Relaxed structures from a DFT study of Ru(dmbd) adsorbed on Ru(10-15)

They can include metastable forms and reference structures, such as a clean host or a free molecule. Learned potentials proposed many of the starting structures, and made any amorphous part.

A slab (C6H10Ru81), relaxed in rev-vdW-DF2 with the first 40 atoms held:
97
Lattice="12.5651 0 0 -1.1695 10.7792 0 0 0 25" pbc="T T F"
Ru 6.883 0.747 6
Ru 6.591 3.442 6
Ru 6.299 6.136 6
Ru 6.006 8.831 6
Ru 0.308 0.034 6.134
Ru 0.016 2.728 6.134
Ru -0.276 5.423 6.134
Ru -0.569 8.118 6.134
Ru 4.544 1.856 6.803
Ru 4.252 4.551 6.803
Ru 3.96 7.246 6.803
Ru 3.667 9.941 6.803
Ru 10.535 1.143 6.937
Ru 10.242 3.838 6.937
Ru 9.95 6.533 6.937
Ru 9.657 9.227 6.937
Ru 2.498 0.271 7.607
Ru 2.205 2.966 7.607
Ru 1.913 5.661 7.607
Ru 1.621 8.355 7.607
Ru 8.196 2.252 7.741
Ru 7.903 4.947 7.741
Ru 7.611 7.642 7.741
Ru 7.318 10.337 7.741
Ru 0.159 1.381 8.411
Ru -0.134 4.075 8.411
Ru -0.426 6.77 8.411
Ru -0.718 9.465 8.411
Ru 6.149 0.667 8.544
Ru 5.857 3.362 8.544
Ru 5.564 6.057 8.544
Ru 5.272 8.752 8.544
Ru 10.385 2.49 9.214
Ru 10.092 5.185 9.214
Ru 9.8 7.88 9.214
Ru 9.508 10.574 9.214
Ru 3.81 1.777 9.348
Ru 3.518 4.471 9.348
Ru 3.225 7.166 9.348
Ru 2.933 9.861 9.348
Ru 8.336 0.894 10.001
Ru 8.046 3.601 10.02
Ru 7.751 6.302 10.001
Ru 7.47 8.99 10.006
Ru 1.773 0.191 10.111
Ru 1.474 2.889 10.129
Ru 1.178 5.576 10.123
Ru 0.897 8.277 10.116
Ru 6.005 2.015 10.791
Ru 5.709 4.711 10.79
Ru 5.414 7.408 10.802
Ru 5.121 10.096 10.803
Ru 11.976 1.302 10.946
Ru 11.694 3.997 10.939
Ru 11.089 9.39 10.943
Ru 11.396 6.676 10.95
Ru 3.929 0.423 11.644
Ru 3.63 3.123 11.648
Ru 3.055 8.515 11.644
Ru 9.633 2.334 11.725
Ru 9.336 5.177 11.734
Ru 3.339 5.813 11.65
Ru 9.038 7.797 11.732
Ru 8.745 10.49 11.741
Ru 1.611 1.512 12.323
Ru 1.303 4.218 12.327
Ru 1.024 6.963 12.319
Ru 0.696 9.618 12.32
Ru 7.545 0.812 12.48
Ru 7.228 3.507 12.542
Ru 6.956 6.219 12.479
Ru 6.676 8.903 12.474
Ru 11.822 2.632 13.108
Ru 11.319 8.071 13.082
Ru 11.033 10.741 13.087
Ru 5.31 1.94 13.232
Ru 5.023 4.634 13.233
Ru 11.583 5.367 13.152
Ru 4.726 7.332 13.234
Ru 4.437 10.02 13.238
Ru 9.553 3.738 13.775
H -0.283 2.738 15.223
C -0.211 5.545 15.211
H 9.079 6.421 15.302
H 0.53 4.767 15.401
C 10.967 5.295 15.433
H 0.159 6.557 15.399
H 10.539 7.423 15.389
C 10.471 3.936 15.695
C 9.062 3.688 15.846
C 10.079 6.481 15.752
C 11.469 2.844 15.997
H 10.974 1.87 16.098
H 8.362 4.49 16.092
H 8.747 2.697 16.187
H 9.966 6.577 16.847
H 12.029 3.055 16.927

A slab (C6H10Ru81), relaxed in rev-vdW-DF2 with the first 40 atoms held:
97
Lattice="12.5651 0 0 -1.1695 10.7792 0 0 0 25" pbc="T T F"
Ru 6.883 0.747 6
Ru 6.591 3.442 6
Ru 6.299 6.136 6
Ru 6.006 8.831 6
Ru 0.308 0.034 6.134
Ru 0.016 2.728 6.134
Ru -0.276 5.423 6.134
Ru -0.569 8.118 6.134
Ru 4.544 1.856 6.803
Ru 4.252 4.551 6.803
Ru 3.96 7.246 6.803
Ru 3.667 9.941 6.803
Ru 10.535 1.143 6.937
Ru 10.242 3.838 6.937
Ru 9.95 6.533 6.937
Ru 9.657 9.227 6.937
Ru 2.498 0.271 7.607
Ru 2.205 2.966 7.607
Ru 1.913 5.661 7.607
Ru 1.621 8.355 7.607
Ru 8.196 2.252 7.741
Ru 7.903 4.947 7.741
Ru 7.611 7.642 7.741
Ru 7.318 10.337 7.741
Ru 0.159 1.381 8.411
Ru -0.134 4.075 8.411
Ru -0.426 6.77 8.411
Ru -0.718 9.465 8.411
Ru 6.149 0.667 8.544
Ru 5.857 3.362 8.544
Ru 5.564 6.057 8.544
Ru 5.272 8.752 8.544
Ru 10.385 2.49 9.214
Ru 10.092 5.185 9.214
Ru 9.8 7.88 9.214
Ru 9.508 10.574 9.214
Ru 3.81 1.777 9.348
Ru 3.518 4.471 9.348
Ru 3.225 7.166 9.348
Ru 2.933 9.861 9.348
Ru 8.35 0.903 10.009
Ru 8.053 3.602 10.015
Ru 7.752 6.297 10.018
Ru 7.46 8.998 10.006
Ru 1.77 0.194 10.117
Ru 1.481 2.888 10.114
Ru 1.176 5.587 10.127
Ru 0.885 8.274 10.129
Ru 6.002 2.01 10.804
Ru 5.709 4.708 10.791
Ru 5.419 7.404 10.797
Ru 5.122 10.105 10.802
Ru 11.967 1.295 10.938
Ru 11.684 3.984 10.938
Ru 11.399 6.694 10.936
Ru 11.105 9.383 10.955
Ru 3.933 0.424 11.642
Ru 3.638 3.117 11.646
Ru 3.338 5.816 11.648
Ru 9.625 2.412 11.723
Ru 9.346 5.039 11.728
Ru 9.052 7.871 11.714
Ru 3.041 8.505 11.654
Ru 8.753 10.488 11.735
Ru 1.575 1.538 12.326
Ru 1.323 4.228 12.317
Ru 0.986 6.923 12.337
Ru 0.72 9.643 12.331
Ru 7.553 0.823 12.474
Ru 7.25 3.503 12.483
Ru 6.669 8.91 12.483
Ru 6.939 6.205 12.558
Ru 11.94 2.65 13.123
Ru 11.516 5.317 13.148
Ru 11.255 8.044 13.136
Ru 11.046 10.765 13.089
Ru 5.315 1.934 13.236
Ru 5.026 4.637 13.235
Ru 4.726 7.332 13.238
Ru 4.435 10.027 13.235
Ru 9.165 6.537 13.815
C 11.352 3.886 14.958
H 10.332 3.503 15.082
H 11.526 8.011 15.175
H 12.139 3.189 15.326
C 11.598 5.282 15.29
C 10.492 7.57 15.301
H 8.27 5.57 15.436
H 1.169 5.032 15.521
C 10.422 6.149 15.535
H 0.631 6.707 15.728
C 0.358 5.66 15.92
H 9.836 8.248 15.857
C 9.152 5.63 16.167
H 9.259 4.607 16.549
H 0.309 5.515 17.016
H 8.796 6.301 16.962

A slab (C6H10Ru81), relaxed in rev-vdW-DF2 with the first 40 atoms held:
97
Lattice="12.5651 0 0 -1.1695 10.7792 0 0 0 25" pbc="T T F"
Ru 6.883 0.747 6
Ru 6.591 3.442 6
Ru 6.299 6.136 6
Ru 6.006 8.831 6
Ru 0.308 0.034 6.134
Ru 0.016 2.728 6.134
Ru -0.276 5.423 6.134
Ru -0.569 8.118 6.134
Ru 4.544 1.856 6.803
Ru 4.252 4.551 6.803
Ru 3.96 7.246 6.803
Ru 3.667 9.941 6.803
Ru 10.535 1.143 6.937
Ru 10.242 3.838 6.937
Ru 9.95 6.533 6.937
Ru 9.657 9.227 6.937
Ru 2.498 0.271 7.607
Ru 2.205 2.966 7.607
Ru 1.913 5.661 7.607
Ru 1.621 8.355 7.607
Ru 8.196 2.252 7.741
Ru 7.903 4.947 7.741
Ru 7.611 7.642 7.741
Ru 7.318 10.337 7.741
Ru 0.159 1.381 8.411
Ru -0.134 4.075 8.411
Ru -0.426 6.77 8.411
Ru -0.718 9.465 8.411
Ru 6.149 0.667 8.544
Ru 5.857 3.362 8.544
Ru 5.564 6.057 8.544
Ru 5.272 8.752 8.544
Ru 10.385 2.49 9.214
Ru 10.092 5.185 9.214
Ru 9.8 7.88 9.214
Ru 9.508 10.574 9.214
Ru 3.81 1.777 9.348
Ru 3.518 4.471 9.348
Ru 3.225 7.166 9.348
Ru 2.933 9.861 9.348
Ru 8.349 0.904 10.009
Ru 8.051 3.6 10.016
Ru 7.752 6.296 10.018
Ru 7.464 8.998 10.01
Ru 1.77 0.192 10.119
Ru 1.482 2.886 10.114
Ru 1.176 5.586 10.129
Ru 0.883 8.273 10.131
Ru 6.001 2.01 10.803
Ru 5.713 4.711 10.795
Ru 5.415 7.403 10.791
Ru 5.123 10.105 10.802
Ru 11.969 1.296 10.942
Ru 11.685 3.982 10.935
Ru 11.399 6.692 10.934
Ru 11.105 9.384 10.953
Ru 3.931 0.425 11.643
Ru 3.639 3.118 11.646
Ru 3.338 5.818 11.649
Ru 9.627 2.41 11.721
Ru 9.353 5.033 11.723
Ru 9.04 7.876 11.71
Ru 3.041 8.505 11.655
Ru 8.752 10.492 11.734
Ru 1.577 1.538 12.327
Ru 1.323 4.224 12.32
Ru 0.985 6.921 12.338
Ru 0.717 9.639 12.334
Ru 7.552 0.822 12.474
Ru 7.25 3.508 12.489
Ru 6.67 8.908 12.479
Ru 6.952 6.207 12.561
Ru 11.939 2.648 13.125
Ru 11.511 5.32 13.15
Ru 11.23 8.034 13.134
Ru 11.046 10.764 13.092
Ru 5.315 1.934 13.236
Ru 5.027 4.639 13.237
Ru 4.731 7.332 13.237
Ru 4.434 10.028 13.234
Ru 9.172 6.464 13.801
C 11.332 3.919 14.956
H 10.314 3.53 15.077
H 11.462 8.011 15.116
H 12.13 3.223 15.307
C 11.566 5.314 15.292
C 10.425 7.561 15.27
H 1.139 5.065 15.547
C 10.375 6.164 15.6
H 0.593 6.741 15.743
H 9.767 8.266 15.79
C 0.322 5.693 15.933
H 8.97 4.675 16.358
C 9.366 5.668 16.617
H 8.518 6.359 16.724
H 0.261 5.552 17.029
H 9.853 5.575 17.606

A slab (C6H10Ru81), relaxed in rev-vdW-DF2 with the first 40 atoms held:
97
Lattice="12.5651 0 0 -1.1695 10.7792 0 0 0 25" pbc="T T F"
Ru 6.883 0.747 6
Ru 6.591 3.442 6
Ru 6.299 6.136 6
Ru 6.006 8.831 6
Ru 0.308 0.034 6.134
Ru 0.016 2.728 6.134
Ru -0.276 5.423 6.134
Ru -0.569 8.118 6.134
Ru 4.544 1.856 6.803
Ru 4.252 4.551 6.803
Ru 3.96 7.246 6.803
Ru 3.667 9.941 6.803
Ru 10.535 1.143 6.937
Ru 10.242 3.838 6.937
Ru 9.95 6.533 6.937
Ru 9.657 9.227 6.937
Ru 2.498 0.271 7.607
Ru 2.205 2.966 7.607
Ru 1.913 5.661 7.607
Ru 1.621 8.355 7.607
Ru 8.196 2.252 7.741
Ru 7.903 4.947 7.741
Ru 7.611 7.642 7.741
Ru 7.318 10.337 7.741
Ru 0.159 1.381 8.411
Ru -0.134 4.075 8.411
Ru -0.426 6.77 8.411
Ru -0.718 9.465 8.411
Ru 6.149 0.667 8.544
Ru 5.857 3.362 8.544
Ru 5.564 6.057 8.544
Ru 5.272 8.752 8.544
Ru 10.385 2.49 9.214
Ru 10.092 5.185 9.214
Ru 9.8 7.88 9.214
Ru 9.508 10.574 9.214
Ru 3.81 1.777 9.348
Ru 3.518 4.471 9.348
Ru 3.225 7.166 9.348
Ru 2.933 9.861 9.348
Ru 8.335 0.912 10.001
Ru 8.055 3.6 10.006
Ru 7.752 6.284 10.002
Ru 7.461 8.991 10.02
Ru 1.763 0.185 10.123
Ru 1.481 2.887 10.115
Ru 1.188 5.581 10.111
Ru 0.889 8.279 10.129
Ru 5.999 2.018 10.802
Ru 5.706 4.706 10.804
Ru 5.421 7.405 10.791
Ru 5.123 10.1 10.79
Ru 11.674 4 10.944
Ru 11.392 6.691 10.946
Ru 11.109 9.386 10.937
Ru 11.98 1.286 10.95
Ru 3.639 3.125 11.644
Ru 3.345 5.812 11.644
Ru 3.043 8.513 11.649
Ru 3.924 0.423 11.651
Ru 9.623 2.407 11.733
Ru 9.329 5.1 11.741
Ru 9.049 7.725 11.726
Ru 8.751 10.566 11.732
Ru 1.608 1.57 12.319
Ru 1.282 4.229 12.32
Ru 1.026 6.901 12.323
Ru 0.716 9.611 12.328
Ru 7.54 0.829 12.479
Ru 7.261 3.513 12.473
Ru 6.96 6.202 12.48
Ru 6.644 8.894 12.542
Ru 11.909 2.68 13.082
Ru 11.617 5.349 13.087
Ru 11.239 8.023 13.109
Ru 5.311 1.942 13.234
Ru 5.022 4.631 13.238
Ru 4.724 7.329 13.232
Ru 4.439 10.023 13.234
Ru 10.981 10.76 13.151
Ru 8.966 9.111 13.78
C 0.258 0.201 15.235
H -0.834 8.171 15.195
H 9.503 0.882 15.296
H 0.562 1.232 15.437
H 10.898 1.963 15.404
H -0.126 10.249 15.44
C 10.282 10.646 15.454
C 9.865 9.264 15.709
C 10.492 0.998 15.761
C 8.468 8.942 15.845
C 10.919 8.219 15.978
H 10.476 7.219 16.068
H 8.204 7.923 16.139
H 7.731 9.696 16.129
H 10.354 1.076 16.854
H 11.482 8.442 16.904

A slab (C6H10Ru81), relaxed in rev-vdW-DF2 with the first 40 atoms held:
97
Lattice="12.5651 0 0 -1.1695 10.7792 0 0 0 25" pbc="T T F"
Ru 6.883 0.747 6
Ru 6.591 3.442 6
Ru 6.299 6.136 6
Ru 6.006 8.831 6
Ru 0.308 0.034 6.134
Ru 0.016 2.728 6.134
Ru -0.276 5.423 6.134
Ru -0.569 8.118 6.134
Ru 4.544 1.856 6.803
Ru 4.252 4.551 6.803
Ru 3.96 7.246 6.803
Ru 3.667 9.941 6.803
Ru 10.535 1.143 6.937
Ru 10.242 3.838 6.937
Ru 9.95 6.533 6.937
Ru 9.657 9.227 6.937
Ru 2.498 0.271 7.607
Ru 2.205 2.966 7.607
Ru 1.913 5.661 7.607
Ru 1.621 8.355 7.607
Ru 8.196 2.252 7.741
Ru 7.903 4.947 7.741
Ru 7.611 7.642 7.741
Ru 7.318 10.337 7.741
Ru 0.159 1.381 8.411
Ru -0.134 4.075 8.411
Ru -0.426 6.77 8.411
Ru -0.718 9.465 8.411
Ru 6.149 0.667 8.544
Ru 5.857 3.362 8.544
Ru 5.564 6.057 8.544
Ru 5.272 8.752 8.544
Ru 10.385 2.49 9.214
Ru 10.092 5.185 9.214
Ru 9.8 7.88 9.214
Ru 9.508 10.574 9.214
Ru 3.81 1.777 9.348
Ru 3.518 4.471 9.348
Ru 3.225 7.166 9.348
Ru 2.933 9.861 9.348
Ru 8.337 0.903 10.005
Ru 8.046 3.599 10.007
Ru 7.761 6.296 10.008
Ru 7.473 8.988 10.005
Ru 1.767 0.191 10.111
Ru 1.472 2.888 10.124
Ru 1.181 5.581 10.118
Ru 0.892 8.28 10.112
Ru 6.014 2.019 10.8
Ru 5.723 4.706 10.803
Ru 5.411 7.406 10.797
Ru 5.117 10.095 10.797
Ru 11.975 1.306 10.943
Ru 11.687 3.997 10.933
Ru 11.391 6.69 10.938
Ru 11.089 9.384 10.941
Ru 3.922 0.419 11.645
Ru 3.615 3.123 11.632
Ru 3.05 8.512 11.648
Ru 9.648 2.345 11.733
Ru 3.337 5.816 11.654
Ru 9.04 7.796 11.741
Ru 8.743 10.494 11.737
Ru 9.333 5.147 11.757
Ru 1.6 1.516 12.331
Ru 1.284 4.231 12.332
Ru 1.014 6.948 12.327
Ru 0.692 9.619 12.326
Ru 7.551 0.776 12.467
Ru 6.963 6.245 12.467
Ru 6.671 8.903 12.468
Ru 7.224 3.498 12.617
Ru 11.854 2.662 13.1
Ru 11.567 5.353 13.1
Ru 11.315 8.035 13.084
Ru 11.017 10.752 13.086
Ru 5.258 1.919 13.237
Ru 4.97 4.659 13.236
Ru 4.719 7.346 13.229
Ru 4.431 10.006 13.231
Ru 9.599 3.811 13.823
C 6.544 3.37 14.696
H 7.339 5.988 15.002
H 7.778 1.098 15.105
H 5.963 2.451 15.05
H 5.993 4.268 15.101
C 7.929 3.258 15.243
H 9.403 1.639 15.531
C 8.336 1.86 15.677
C 8.677 4.401 15.706
H 8.848 6.552 15.746
C 8.072 5.776 15.801
C 10.08 4.235 15.934
H 10.653 5.122 16.211
H 10.493 3.3 16.317
H 8.106 1.729 16.751
H 7.543 5.882 16.765

A slab (C6H10Ru81), relaxed in rev-vdW-DF2 with the first 40 atoms held:
97
Lattice="12.5651 0 0 -1.1695 10.7792 0 0 0 25" pbc="T T F"
Ru 6.883 0.747 6
Ru 6.591 3.442 6
Ru 6.299 6.136 6
Ru 6.006 8.831 6
Ru 0.308 0.034 6.134
Ru 0.016 2.728 6.134
Ru -0.276 5.423 6.134
Ru -0.569 8.118 6.134
Ru 4.544 1.856 6.803
Ru 4.252 4.551 6.803
Ru 3.96 7.246 6.803
Ru 3.667 9.941 6.803
Ru 10.535 1.143 6.937
Ru 10.242 3.838 6.937
Ru 9.95 6.533 6.937
Ru 9.657 9.227 6.937
Ru 2.498 0.271 7.607
Ru 2.205 2.966 7.607
Ru 1.913 5.661 7.607
Ru 1.621 8.355 7.607
Ru 8.196 2.252 7.741
Ru 7.903 4.947 7.741
Ru 7.611 7.642 7.741
Ru 7.318 10.337 7.741
Ru 0.159 1.381 8.411
Ru -0.134 4.075 8.411
Ru -0.426 6.77 8.411
Ru -0.718 9.465 8.411
Ru 6.149 0.667 8.544
Ru 5.857 3.362 8.544
Ru 5.564 6.057 8.544
Ru 5.272 8.752 8.544
Ru 10.385 2.49 9.214
Ru 10.092 5.185 9.214
Ru 9.8 7.88 9.214
Ru 9.508 10.574 9.214
Ru 3.81 1.777 9.348
Ru 3.518 4.471 9.348
Ru 3.225 7.166 9.348
Ru 2.933 9.861 9.348
Ru 8.342 0.899 10.01
Ru 8.043 3.604 10.011
Ru 7.756 6.302 10.012
Ru 7.469 8.989 10.009
Ru 1.772 0.192 10.116
Ru 1.464 2.892 10.125
Ru 1.177 5.578 10.129
Ru 0.893 8.28 10.12
Ru 6.005 2.019 10.792
Ru 5.71 4.708 10.79
Ru 5.414 7.411 10.802
Ru 5.122 10.094 10.802
Ru 11.687 3.998 10.942
Ru 11.089 9.379 10.943
Ru 11.974 1.295 10.951
Ru 11.39 6.685 10.963
Ru 3.931 0.422 11.646
Ru 3.632 3.123 11.644
Ru 3.05 8.51 11.642
Ru 9.643 2.333 11.71
Ru 9.337 5.187 11.729
Ru 3.337 5.813 11.652
Ru 9.037 7.805 11.739
Ru 8.745 10.488 11.728
Ru 1.619 1.524 12.311
Ru 1.298 4.23 12.325
Ru 1.012 6.946 12.329
Ru 0.691 9.625 12.328
Ru 7.539 0.809 12.485
Ru 6.957 6.218 12.48
Ru 6.673 8.906 12.477
Ru 7.248 3.513 12.565
Ru 11.544 5.338 13.131
Ru 11.334 8.068 13.09
Ru 11.053 10.743 13.13
Ru 5.316 1.944 13.235
Ru 11.825 2.63 13.16
Ru 5.022 4.634 13.235
Ru 4.724 7.332 13.235
Ru 4.436 10.019 13.237
Ru 9.425 3.72 13.758
H -0.032 5.523 14.927
C 11.783 1.264 14.996
H 1.781 1.947 15.232
H 12.511 0.468 15.286
H 10.757 1.017 15.286
C -0.274 2.61 15.266
H 1.621 3.707 15.307
C 11.368 3.702 15.525
C 1.179 2.763 15.659
C 9.965 3.526 15.784
C 11.925 5.081 15.781
H 9.61 2.524 16.058
H 11.138 5.791 16.058
H 9.467 4.34 16.326
H 0.115 5.065 16.586
H 1.283 2.724 16.761
